Relaxed structures: P63mc CdBr2(0001) [4H polytype] on P-6m2 InSe(0001)

1 cell of CdBr2(0001) on 1 of InSe(0001), with [1-210] along [11-20]; the film is strained by +0.9% and +0.9% in the plane and −0.5% along its normal. The learned potential PET-MAD placed the film on the substrate, for up to three pairs of terminations. DFT then relaxed up to 6 Å on each side of the interface, with the rest of the substrate held and the rest of the film rigid, and the same atoms of each slab alone.

The interface (8 Br, 4 Cd, 8 In and 8 Se atoms), relaxed in r2SCAN+rVV10:
28
Lattice="4.026 0 0 -2.013 3.4866 0 0 0 69.12" pbc="T T F"
Se 0.005 0.007 6.753
In 0.005 2.331 8.024
In 0 2.324 10.814
Se 0 0 12.082
Se 2.013 1.162 15.203
In 0 0 16.471
In 0 0 19.259
Se 2.013 1.162 20.527
Se 0 0 23.649
In 0 2.324 24.917
In 0 2.324 27.705
Se 0 0 28.972
Se 2.013 1.162 32.094
In 0 0 33.359
In -2.008 3.483 36.144
Se 2.018 1.159 37.408
Br -2.005 3.474 40.555
Cd 2.022 1.149 42.097
Br 0.009 2.311 43.641
Br 2.042 1.141 46.768
Cd -1.984 3.465 48.322
Br 0.028 2.303 49.878
Br 2.047 1.138 53.044
Cd 0.033 2.3 54.598
Br -1.98 3.462 56.153
Br 2.049 1.137 59.289
Cd -1.977 3.462 60.832
Br 0.036 2.299 62.375

The strained slab of P63mc CdBr2(0001) [4H polytype] alone (8 Br and 4 Cd atoms), relaxed in r2SCAN+rVV10:
12
Lattice="4.026 0 0 -2.013 3.4866 0 0 0 35.84" pbc="T T F"
Br -1.985 3.465 7.003
Cd 2.042 1.144 8.55
Br 0.03 2.303 10.1
Br 2.048 1.139 13.23
Cd -1.978 3.463 14.784
Br 0.035 2.301 16.34
Br 2.053 1.136 19.505
Cd 0.04 2.298 21.06
Br -1.973 3.46 22.615
Br 2.055 1.135 25.751
Cd -1.97 3.46 27.294
Br 0.042 2.297 28.837
